Relaxed crystal structures

Sc3C4 (P4/mnc), relaxed in r2SCAN:
{"group": "P4/mnc", "cell": {"a": 7.502, "c": 15.034}, "sites": [["Sc", "2a", 0, 0, 0], ["Sc", "4e", 0, 0, 0.3123], ["Sc", "8h", 0.1985, 0.4032, 0], ["Sc", "16i", 0.1, 0.7127, 0.1434], ["C", "4e", 0, 0, 0.1569], ["C", "4e", 0, 0, 0.4574], ["C", "8g", 0.3502, 0.8502, 0.25], ["C", "8h", 0.1063, 0.6966, 0], ["C", "16i", 0.0975, 0.3071, 0.3322]]}

Zr10C9 (C2/c), relaxed in r2SCAN:
{"group": "C2/c", "cell": {"a": 16.32, "b": 6.682, "c": 11.053, "beta": 119.47}, "sites": [["Zr", "8f", 0.0521, 0.1344, 0.1447], ["Zr", "8f", 0.0526, 0.3842, 0.6485], ["Zr", "8f", 0.149, 0.3722, 0.4474], ["Zr", "8f", 0.156, 0.1229, 0.9563], ["Zr", "8f", 0.2477, 0.1245, 0.7497], ["C", "4e", 0, 0.3764, 0.25], ["C", "8f", 0.098, 0.3737, 0.0512], ["C", "8f", 0.0994, 0.1241, 0.5503], ["C", "8f", 0.1985, 0.1224, 0.35], ["C", "8f", 0.2012, 0.3736, 0.8524]]}

Ti3C2As (P63/mmc), relaxed in r2SCAN:
{"group": "P6_3/mmc", "cell": {"a": 3.16, "c": 16.915}, "sites": [["Ti", "2a", 0, 0, 0], ["Ti", "4f", "1/3", "2/3", 0.1387], ["C", "4f", "1/3", "2/3", 0.575], ["As", "2b", 0, 0, 0.25]]}

Ti5NbC3 (C2/m), relaxed in r2SCAN:
{"group": "C2/m", "cell": {"a": 10.557, "b": 6.122, "c": 14.995, "beta": 90.18}, "sites": [["Ti", "4i", 0.3341, 0, 0.077], ["Nb", "4i", 0.8306, 0, 0.0824], ["Ti", "8j", 0.0867, 0.2615, 0.0823], ["Ti", "4i", 0.001, 0, 0.2551], ["Ti", "4i", 0.5094, 0, 0.2521], ["Ti", "8j", 0.247, 0.2629, 0.2522], ["Nb", "4i", 0.1637, 0, 0.416], ["Ti", "4i", 0.6679, 0, 0.4105], ["Ti", "8j", 0.421, 0.2608, 0.4138], ["C", "2b", 0, 0.5, 0], ["C", "4e", 0.25, 0.25, 0], ["C", "2c", 0, 0, 0.5], ["C", "4i", 0.8352, 0, 0.3329], ["C", "4i", 0.6659, 0, 0.1672], ["C", "8j", 0.5832, 0.2484, 0.3326]]}

Ti2C (P42/mnm), relaxed in r2SCAN:
{"group": "P4_2/mnm", "cell": {"a": 5.016, "c": 3.134}, "sites": [["Ti", "4f", 0.2987, 0.2987, 0], ["C", "2a", 0, 0, 0]]}

CeB2C2 (P4/mbm), relaxed in r2SCAN:
{"group": "P4/mbm", "cell": {"a": 5.375, "c": 3.84}, "sites": [["Ce", "2a", 0, 0, 0], ["B", "4h", 0.1372, 0.6372, 0.5], ["C", "4h", 0.3385, 0.8385, 0.5]]}

LaB2C2 (P4/mbm), no spin, relaxed in r2SCAN:
{"group": "P4/mbm", "cell": {"a": 5.39, "c": 4.001}, "sites": [["La", "2a", 0, 0, 0], ["B", "4h", 0.1378, 0.6378, 0.5], ["C", "4h", 0.339, 0.839, 0.5]]}

CeB2C2 (P4/mbm), relaxed in PBEsol:
{"group": "P4/mbm", "cell": {"a": 5.351, "c": 3.674}, "sites": [["Ce", "2a", 0, 0, 0], ["B", "4h", 0.136, 0.636, 0.5], ["C", "4h", 0.3375, 0.8375, 0.5]]}

Ti5NbC3 (C2/m), relaxed in r2SCAN:
{"group": "C2/m", "cell": {"a": 5.339, "b": 9.295, "c": 9.872, "beta": 101.15}, "sites": [["Nb", "4i", 0.3753, 0, 0.1226], ["Ti", "8j", 0.3766, 0.3325, 0.1186], ["Ti", "4i", 0.1246, 0, 0.383], ["Ti", "8j", 0.1247, 0.3335, 0.383], ["C", "2a", 0, 0, 0], ["C", "4g", 0, 0.3307, 0], ["C", "2d", 0, 0.5, 0.5], ["C", "4h", 0, 0.1667, 0.5]]}
